Nb2W7 (P-3m1)

Nb2W7 was derived from V2W7 (P-3m1; itself a constructed crystal) by replacing V by Hf, then replacing Hf by Nb.

VASP relaxed the cell in r2SCAN, with PBE PAW potentials (Nb_sv, W_sv), a 500 eV cutoff, Gaussian smearing of 0.1 eV. That geometry also served for the hybrid HSE06 (VASP) and all-electron LDA (VWN) (FLEUR). A copy was also relaxed with the machine-learned potential PET-OMat-S.

Computing times, on virtual CPUs of a shared AMD EPYC server
Method | k-points | One run
r2SCAN (VASP) | 8×8×4 | not given
r2SCAN (GPAW) | 8×8×4 | 14 min on 8 CPUs
LDA (VWN) (FLEUR) | 8×8×4 | not given
SCAN (VASP) | 8×8×4 | not given
HSE06 (VASP) | 8×8×4 | not given
PET-OMat-S | n/a | under 1 s on 1 CPU
PBEsol+DMFT (w2dynamics) | 8×8×4 | not given
One run is the wall time to compute the 9-atom cell from scratch, at fixed geometry with those k-points, plus any analysis of its bands, orbitals and charges, which differs between methods. HSE06 (VASP) takes its exact exchange from every second k-point along each axis. DMFT's k-points and times are for primitive cells, which can have fewer atoms, and one run covers its bands and all the iterations of its loop.

HSE06 tends to make a metal's bands too wide and its moments too large, so a GGA is often nearer to measurement. The density of states is a broadened average over interpolated bands, and can be 20% or more from the value at the Fermi level itself.

{"space_group": "P-3m1 (No. 164)", "abc_angstrom": [4.517, 4.517, 8.311], "angles": [90, 90, 120], "sites": [["Nb", "2d", 0.3333, 0.6667, 0.2218], ["W", "1a", 0, 0, 0], ["W", "2c", 0, 0, 0.336], ["W", "2d", 0.6667, 0.3333, 0.4422], ["W", "2d", 0.6667, 0.3333, 0.112]]}

At 0 K, PET-OMat-S finds no imaginary vibration in a supercell of 72 atoms.

Formation energy (eV/atom): r2SCAN gives −0.061, PET-OMat-S gives −0.050
Volume per atom (Å³): r2SCAN gives 16.32, PET-OMat-S gives 16.56
Bulk modulus (GPa): PET-OMat-S gives 267
Density of states at E_F (states/eV per atom): r2SCAN gives 0.35, HSE06 gives 0.28, LDA (VWN) gives 0.42

It has no band gap in r2SCAN, and the states at the Fermi level are mainly W d. It has none in HSE06 either. Dynamical mean-field theory (PBEsol+DMFT in w2dynamics; U = 3 eV and J = 0.48 eV on Nb d) describes the paramagnet at 600 K. Such results depend on U and J. The paramagnet is a Fermi liquid. It has a mass enhancement of 1.0 and no large unscreened d moment.